Relaxed structures: R-3m CdCN2(01-12) on I4/mmm Ba4As2O(001)

3 cells of CdCN2(01-12) on 2 of Ba4As2O(001), with [01-1-1] along [010]; the film is strained by −2.6% and −3.1% in the plane and +3.8% along its normal. The learned potential PET-MAD placed the film on the substrate, for up to three pairs of terminations. DFT then relaxed up to 6 Å on each side of the interface, with the rest of the substrate held and the rest of the film rigid, and the same atoms of each slab alone.

The interface (12 As, 24 Ba, 21 C, 21 Cd, 42 N and 6 O atoms), relaxed in r2SCAN+rVV10:
126
Lattice="5.1361 0 0 0 10.2722 0 0 0 57.6" pbc="T T F"
Ba 0.001 0.014 6.621
Ba 0.001 5.15 6.621
As 2.565 2.566 7.353
As 2.565 7.702 7.353
O 0.003 0.004 9.185
O 0.003 5.14 9.185
Ba 2.565 0.003 9.597
Ba 5.133 2.574 9.6
Ba 2.565 5.139 9.597
Ba 5.133 7.71 9.6
As 2.568 2.568 12.09
As 2.568 7.704 12.09
Ba 0 0 12.769
Ba 0 5.136 12.769
Ba 2.568 2.568 15.351
Ba 2.568 7.704 15.351
As 0 0 16.029
As 0 5.136 16.029
Ba 2.568 0 18.37
Ba 0 2.568 18.37
O 2.568 2.568 18.37
Ba 2.568 5.136 18.37
Ba 0 7.704 18.37
O 2.568 7.704 18.37
As 0 0 20.712
As 0 5.136 20.712
Ba 2.568 2.568 21.39
Ba 2.568 7.704 21.39
Ba 0 0 23.972
Ba 0 5.136 23.972
As 2.568 2.568 24.65
As 2.568 7.704 24.65
Ba 5.135 7.705 26.848
Ba 2.581 0.002 27.031
Ba 2.581 5.135 27.032
O 0.016 5.152 27.135
O 0.016 10.257 27.135
Ba 5.124 2.568 27.168
As 2.596 7.705 29.238
As 2.476 2.569 29.372
Ba 0.102 5.464 29.967
Ba 0.102 9.945 29.967
Cd 3.029 2.571 31.953
N 4.753 7.708 32.155
N 4.577 0.823 32.319
N 4.575 4.319 32.32
C 0.556 0.859 32.837
C 0.555 4.284 32.837
C 0.677 7.708 32.768
Cd 3.218 6.009 32.926
Cd 3.219 9.407 32.927
N 1.705 0.882 33.266
N 1.704 4.261 33.265
N 1.763 7.708 33.357
N 3.685 2.571 35.15
N 3.64 6.011 35.167
N 3.639 9.404 35.168
Cd 2.198 0.922 35.657
C 4.756 2.57 35.726
Cd 2.198 4.223 35.655
C 4.742 5.992 35.71
C 4.742 9.423 35.711
Cd 2.164 7.709 35.76
N 0.724 2.572 36.283
N 0.701 5.975 36.255
N 0.701 9.44 36.256
N 2.642 0.814 38.028
N 2.642 4.238 38.028
N 2.642 7.662 38.028
C 3.719 0.886 38.607
Cd 1.148 2.6 38.607
C 3.719 4.31 38.607
Cd 1.148 6.024 38.607
C 3.719 7.734 38.607
Cd 1.148 9.448 38.607
N 4.796 0.955 39.186
N 4.796 4.379 39.186
N 4.796 7.803 39.186
N 1.489 2.526 40.957
N 1.489 5.95 40.957
N 1.489 9.374 40.957
Cd 5.131 0.888 41.535
C 2.566 2.598 41.536
Cd 5.131 4.312 41.535
C 2.566 6.022 41.536
Cd 5.131 7.736 41.535
C 2.566 9.446 41.536
N 3.643 2.667 42.115
N 3.643 6.091 42.115
N 3.643 9.515 42.115
N 0.336 0.814 43.885
N 0.336 4.238 43.885
N 0.336 7.662 43.885
C 1.413 0.886 44.465
Cd 3.979 2.6 44.464
C 1.413 4.31 44.465
Cd 3.979 6.024 44.464
C 1.413 7.734 44.465
Cd 3.979 9.448 44.464
N 2.49 0.955 45.044
N 2.49 4.379 45.044
N 2.49 7.803 45.044
N 4.391 2.624 46.801
N 4.391 6.048 46.801
N 4.391 9.472 46.801
C 0.36 2.625 47.33
C 0.36 6.049 47.33
C 0.36 9.473 47.33
Cd 2.939 0.912 47.394
Cd 2.939 4.336 47.394
Cd 2.939 7.76 47.394
N 1.459 2.626 47.863
N 1.459 6.05 47.863
N 1.459 9.474 47.863
N 3.237 0.916 49.821
N 3.237 4.34 49.821
N 3.237 7.764 49.821
Cd 1.734 2.627 50.193
Cd 1.734 6.051 50.193
Cd 1.734 9.475 50.193
C 4.383 0.914 50.29
C 4.383 4.338 50.29
C 4.383 7.762 50.29
N 0.373 0.912 50.745
N 0.373 4.337 50.745
N 0.373 7.761 50.745

The strained slab of R-3m CdCN2(01-12) alone (21 C, 21 Cd and 42 N atoms), relaxed in r2SCAN+rVV10:
84
Lattice="5.1361 0 0 0 10.2722 0 0 0 32" pbc="T T F"
N 4.763 0.855 6.763
N 4.763 4.279 6.763
N 4.763 7.703 6.763
C 0.744 0.856 7.244
C 0.744 4.28 7.244
C 0.744 7.704 7.244
Cd 3.395 2.568 7.333
Cd 3.395 5.992 7.333
Cd 3.395 9.416 7.333
N 1.885 0.857 7.731
N 1.885 4.281 7.731
N 1.885 7.705 7.731
N 3.684 2.569 9.649
N 3.684 5.993 9.649
N 3.684 9.417 9.649
Cd 2.202 0.859 10.142
Cd 2.202 4.283 10.142
Cd 2.202 7.707 10.142
C 4.78 2.569 10.196
C 4.78 5.993 10.196
C 4.78 9.418 10.196
N 0.743 2.57 10.736
N 0.743 5.994 10.736
N 0.743 9.418 10.736
N 2.654 0.815 12.492
N 2.654 4.239 12.492
N 2.654 7.663 12.492
C 3.731 0.888 13.071
Cd 1.161 2.601 13.071
C 3.731 4.311 13.071
Cd 1.161 6.025 13.071
C 3.731 7.736 13.071
Cd 1.161 9.449 13.071
N 4.809 0.956 13.651
N 4.809 4.38 13.651
N 4.809 7.804 13.651
N 1.501 2.527 15.421
N 1.501 5.951 15.421
N 1.501 9.375 15.421
Cd 0.008 0.889 16
C 2.578 2.599 16
Cd 0.008 4.313 16
C 2.578 6.024 16
Cd 0.008 7.737 16
C 2.578 9.448 16
N 3.656 2.668 16.58
N 3.656 6.092 16.58
N 3.656 9.516 16.58
N 0.348 0.815 18.35
N 0.348 4.239 18.35
N 0.348 7.663 18.35
C 1.425 0.888 18.929
Cd 3.991 2.601 18.929
C 1.425 4.311 18.929
Cd 3.991 6.025 18.929
C 1.425 7.736 18.929
Cd 3.991 9.449 18.929
N 2.503 0.956 19.509
N 2.503 4.38 19.509
N 2.503 7.804 19.509
N 4.404 2.625 21.265
N 4.404 6.049 21.265
N 4.404 9.473 21.265
C 0.372 2.626 21.794
C 0.372 6.05 21.794
C 0.372 9.474 21.794
Cd 2.952 0.913 21.858
Cd 2.952 4.337 21.858
Cd 2.952 7.761 21.858
N 1.472 2.627 22.327
N 1.472 6.051 22.327
N 1.472 9.475 22.327
N 3.249 0.917 24.285
N 3.249 4.341 24.285
N 3.249 7.765 24.285
Cd 1.746 2.628 24.658
Cd 1.746 6.052 24.658
Cd 1.746 9.476 24.658
C 4.396 0.915 24.754
C 4.396 4.339 24.754
C 4.396 7.763 24.754
N 0.386 0.914 25.21
N 0.386 4.338 25.21
N 0.386 7.762 25.21
